Relaxed structures: Pbcn Mo2C(010) on P2/c ScNbO4(010)

1 cell of Mo2C(010) on 1 of ScNbO4(010), with [100] along [100]; the film is strained by +2.3% and −2.5% in the plane and +0.0% along its normal. The learned potential PET-MAD placed the film on the substrate, for up to three pairs of terminations. DFT then relaxed up to 6 Å on each side of the interface, with the rest of the substrate held and the rest of the film rigid, and the same atoms of each slab alone.

The interface (8 C, 16 Mo, 8 Nb, 32 O and 8 Sc atoms), relaxed in r2SCAN+rVV10:
72
Lattice="4.8177 0 0 0.1017 5.0879 0 0 0 48" pbc="T T F"
O 3.614 2.811 7.248
O 1.344 4.837 7.247
Sc 4.837 1.281 7.901
Nb 2.477 3.823 8.309
O 3.496 0.254 8.884
O 1.362 2.305 8.888
O 3.542 2.808 10.021
O 1.423 4.832 10.021
Nb 2.436 1.275 10.528
Sc 0.078 3.816 11.216
O 3.683 0.456 11.657
O 1.183 2.088 11.657
O 3.739 3.017 12.909
O 1.231 4.614 12.909
Sc 0.025 1.272 13.304
Nb 2.485 3.816 14.06
O 3.47 0.313 14.507
O 1.399 2.231 14.507
O 3.521 2.857 15.699
O 1.45 4.775 15.699
Nb 2.434 1.272 16.146
Sc 0.076 3.816 16.902
O 3.688 0.473 17.297
O 1.181 2.071 17.297
O 3.739 3.017 18.582
O 1.231 4.614 18.582
Sc 0.025 1.272 18.977
Nb 2.485 3.816 19.733
O 3.47 0.313 20.18
O 1.399 2.231 20.18
O 3.521 2.857 21.371
O 1.45 4.775 21.371
Nb 2.434 1.272 21.818
Sc 0.076 3.816 22.575
O 3.688 0.473 22.969
O 1.181 2.071 22.969
O 3.741 3.003 24.231
O 1.233 4.619 24.236
Sc 0.038 1.289 24.648
Nb 2.47 3.804 25.38
O 3.508 0.28 25.823
O 1.394 2.235 25.911
O 3.603 2.773 26.948
O 1.538 4.725 27.017
Nb 2.6 1.225 27.493
Sc 0.229 3.657 28.099
O 3.762 0.124 28.492
O 1.117 1.834 28.662
C 1.142 4.35 30.142
Mo 4.663 0.955 30.175
Mo 2.145 2.621 30.303
Mo 4.643 3.512 31.641
Mo 2.152 0.101 31.716
C 3.463 1.777 31.657
Mo 4.653 0.914 33.143
Mo 2.207 2.674 33.142
C 3.488 4.338 33.198
Mo 2.196 0.098 34.692
C 1.017 1.799 34.692
Mo 4.654 3.495 34.7
Mo 4.592 0.941 36.174
Mo 2.26 2.646 36.176
C 1.068 4.337 36.189
Mo 2.17 0.122 37.721
C 3.425 1.792 37.698
Mo 4.68 3.464 37.717
Mo 4.66 0.918 39.161
Mo 2.198 2.661 39.169
C 3.478 4.336 39.24
Mo 1.977 0.079 40.558
Mo 4.871 3.5 40.559
C 1.014 1.789 40.743

The slab of P2/c ScNbO4(010) alone (8 Nb, 32 O and 8 Sc atoms), relaxed in r2SCAN+rVV10:
48
Lattice="4.8177 0 0 0.1017 5.0879 0 0 0 34.56" pbc="T T F"
O 3.614 2.811 6.59
O 1.344 4.837 6.588
Sc 4.837 1.281 7.242
Nb 2.477 3.823 7.65
O 3.496 0.254 8.225
O 1.362 2.305 8.229
O 3.542 2.808 9.362
O 1.423 4.832 9.362
Nb 2.436 1.275 9.869
Sc 0.078 3.816 10.557
O 3.683 0.456 10.998
O 1.183 2.088 10.998
O 3.739 3.017 12.251
O 1.231 4.614 12.251
Sc 0.025 1.272 12.645
Nb 2.485 3.816 13.401
O 3.47 0.313 13.848
O 1.399 2.231 13.848
O 3.521 2.857 15.04
O 1.45 4.775 15.04
Nb 2.434 1.272 15.487
Sc 0.076 3.816 16.243
O 3.688 0.473 16.638
O 1.181 2.071 16.638
O 3.739 3.017 17.923
O 1.231 4.614 17.923
Sc 0.025 1.272 18.318
Nb 2.485 3.816 19.074
O 3.47 0.313 19.521
O 1.399 2.231 19.521
O 3.521 2.857 20.712
O 1.45 4.775 20.712
Nb 2.434 1.272 21.16
Sc 0.076 3.816 21.916
O 3.688 0.473 22.31
O 1.181 2.071 22.31
O 3.737 3.003 23.572
O 1.233 4.63 23.571
Sc 0.026 1.272 24.004
Nb 2.486 3.817 24.704
O 3.491 0.27 25.197
O 1.378 2.277 25.196
O 3.553 2.802 26.343
O 1.416 4.834 26.342
Nb 2.433 1.274 26.911
Sc 4.893 3.819 27.342
O 3.571 0.273 27.974
O 1.296 2.276 27.974

The strained slab of Pbcn Mo2C(010) alone (8 C and 16 Mo atoms), relaxed in r2SCAN+rVV10:
24
Lattice="4.8177 0 0 0.1017 5.0879 0 0 0 24" pbc="T T F"
C 1.089 4.349 6.661
Mo 0.071 0.987 6.823
Mo 2.006 2.623 6.823
C 3.447 1.805 8.13
Mo 2.163 0.138 8.285
Mo 4.732 3.473 8.286
Mo 4.666 0.928 9.692
Mo 2.228 2.683 9.692
C 3.498 4.35 9.739
C 1.039 1.806 11.244
Mo 2.222 0.11 11.252
Mo 4.672 3.501 11.252
Mo 4.612 0.953 12.735
Mo 2.281 2.658 12.737
C 1.089 4.35 12.751
Mo 2.191 0.134 14.281
C 3.446 1.805 14.259
Mo 4.701 3.476 14.278
Mo 4.68 0.93 15.722
Mo 2.219 2.674 15.73
C 3.498 4.348 15.801
Mo 1.998 0.092 17.119
Mo 0.074 3.513 17.12
C 1.034 1.801 17.305

The interface (8 C, 16 Mo, 8 Nb, 32 O and 8 Sc atoms), relaxed in r2SCAN+rVV10:
72
Lattice="4.8177 0 0 0.1017 5.0879 0 0 0 48" pbc="T T F"
O 3.614 2.811 7.189
O 1.344 4.837 7.188
Sc 4.837 1.281 7.841
Nb 2.477 3.823 8.249
O 3.496 0.254 8.824
O 1.362 2.305 8.828
O 3.542 2.808 9.961
O 1.423 4.832 9.961
Nb 2.436 1.275 10.468
Sc 0.078 3.816 11.156
O 3.683 0.456 11.597
O 1.183 2.088 11.597
O 3.739 3.017 12.85
O 1.231 4.614 12.85
Sc 0.025 1.272 13.244
Nb 2.485 3.816 14
O 3.47 0.313 14.447
O 1.399 2.231 14.447
O 3.521 2.857 15.639
O 1.45 4.775 15.639
Nb 2.434 1.272 16.086
Sc 0.076 3.816 16.842
O 3.688 0.473 17.237
O 1.181 2.071 17.237
O 3.739 3.017 18.522
O 1.231 4.614 18.522
Sc 0.025 1.272 18.917
Nb 2.485 3.816 19.673
O 3.47 0.313 20.12
O 1.399 2.231 20.12
O 3.521 2.857 21.311
O 1.45 4.775 21.311
Nb 2.434 1.272 21.758
Sc 0.076 3.816 22.515
O 3.688 0.473 22.909
O 1.181 2.071 22.909
O 3.721 2.993 24.162
O 1.193 4.593 24.232
Sc 0.039 1.296 24.59
Nb 2.473 3.778 25.336
O 3.467 0.289 25.683
O 1.404 2.19 25.892
O 3.638 2.774 26.853
O 1.704 4.624 27.119
Nb 2.662 1.186 27.436
O 4.225 0.412 28.138
Sc 0.168 3.589 28.064
O 1.344 2.012 28.712
Mo 0.068 0.777 30.097
C 3.815 4.181 30.149
Mo 2.522 2.672 30.287
Mo 2.472 0.02 31.591
C 3.784 1.675 31.56
Mo 0.212 3.382 31.651
C 1.405 4.255 33.139
Mo 0.091 0.871 33.171
Mo 2.615 2.542 33.167
Mo 2.537 0.002 34.633
C 1.351 1.702 34.635
Mo 0.162 3.411 34.626
Mo 0.155 0.837 36.162
Mo 2.545 2.569 36.161
C 3.808 4.248 36.169
Mo 2.488 0.018 37.639
C 3.758 1.702 37.625
Mo 0.211 3.387 37.64
Mo 0.049 0.84 39.208
Mo 2.647 2.563 39.206
C 1.4 4.245 39.222
Mo 2.599 0.17 40.414
Mo 0.094 3.231 40.411
C 1.352 1.703 40.758

The strained slab of Pbcn Mo2C(010) alone (8 C and 16 Mo atoms), relaxed in r2SCAN+rVV10:
24
Lattice="4.8177 0 0 0.1017 5.0879 0 0 0 24" pbc="T T F"
C 3.849 4.271 6.685
Mo 0.242 0.694 6.981
Mo 2.536 2.76 6.981
Mo 2.467 0.069 8.183
C 3.798 1.727 8.181
Mo 0.311 3.386 8.183
C 1.44 4.271 9.745
Mo 0.109 0.899 9.795
Mo 2.67 2.556 9.795
C 1.389 1.727 11.246
Mo 2.579 0.018 11.252
Mo 0.2 3.436 11.252
Mo 0.195 0.861 12.781
Mo 2.585 2.593 12.78
C 3.848 4.271 12.788
C 3.798 1.726 14.244
Mo 2.528 0.041 14.258
Mo 0.251 3.41 14.259
Mo 0.089 0.864 15.827
Mo 2.687 2.587 15.825
C 1.44 4.269 15.841
Mo 2.639 0.194 17.034
Mo 0.134 3.255 17.03
C 1.392 1.726 17.377
